Relaxed point defects in RbBiS2 (R-3m)

Each is one defect in a periodic cell, named by the atoms that it adds and removes. Nearby atoms may have rearranged, and its site needn't be the most stable one. Unless it was free, the lattice is the bulk crystal's, which may come from another functional.

One S vacancy (Bi16Rb16S31), relaxed in r2SCAN+rVV10:
63
Lattice="8.2641 -4.7713 -7.6688 0 9.5425 -7.6688 16.5281 9.5425 -7.6688" pbc="T T T"
S 20.67 11.934 -20.698
Bi 20.669 9.568 -19.161
Bi 18.621 13.116 -19.161
S 18.601 10.74 -17.604
S 22.759 10.738 -17.61
S 20.679 14.341 -17.61
Rb 12.399 4.773 -15.325
Rb 20.657 4.773 -15.325
Rb 14.462 8.35 -15.335
Rb 18.594 8.35 -15.335
Rb 10.333 8.351 -15.325
Rb 16.528 11.928 -15.335
Rb 14.463 15.503 -15.325
S 16.528 2.375 -13.062
S 8.264 2.462 -13.081
S 6.264 5.926 -13.081
S 10.264 5.926 -13.081
S 14.479 5.956 -13.063
S 18.578 5.956 -13.063
S 16.528 9.543 -13.064
S 12.397 9.561 -13.063
S 10.321 13.126 -13.062
S 14.446 13.111 -13.063
S 12.386 2.392 -13.029
S 8.264 9.531 -13.029
Bi 12.387 0.026 -11.492
Bi 14.435 3.574 -11.492
Bi 6.357 3.67 -11.513
Bi 10.171 3.67 -11.513
Bi 8.264 6.973 -11.513
Bi 16.528 7.118 -11.536
Bi 6.216 10.714 -11.492
Bi 10.312 10.714 -11.492
Bi 14.428 10.755 -11.536
Bi 8.264 -0.03 -11.44
Bi 4.106 7.172 -11.44
Bi 12.422 7.172 -11.44
S 10.297 1.196 -9.942
S 14.455 1.197 -9.935
S 12.377 4.798 -9.942
S 16.528 4.776 -9.939
S 6.184 8.32 -9.942
S 10.344 8.32 -9.942
S 14.424 8.328 -9.947
S 18.632 8.328 -9.947
S 8.264 11.92 -9.935
S 12.401 11.926 -9.939
S 16.528 11.972 -9.947
Rb 16.528 9.543 -7.75
Rb 6.195 -1.192 -7.657
Rb 4.139 2.39 -7.679
Rb 12.389 2.39 -7.679
Rb 2.066 5.961 -7.657
Rb 8.264 9.534 -7.679
Rb 8.264 2.358 -7.638
Rb 6.174 5.978 -7.638
Rb 10.354 5.978 -7.638
S 4.131 0.019 -5.394
S 2.082 3.568 -5.394
S 6.207 3.584 -5.393
Bi 2.1 1.212 -3.868
Bi 8.264 4.771 -3.841
S 4.128 2.383 -2.271
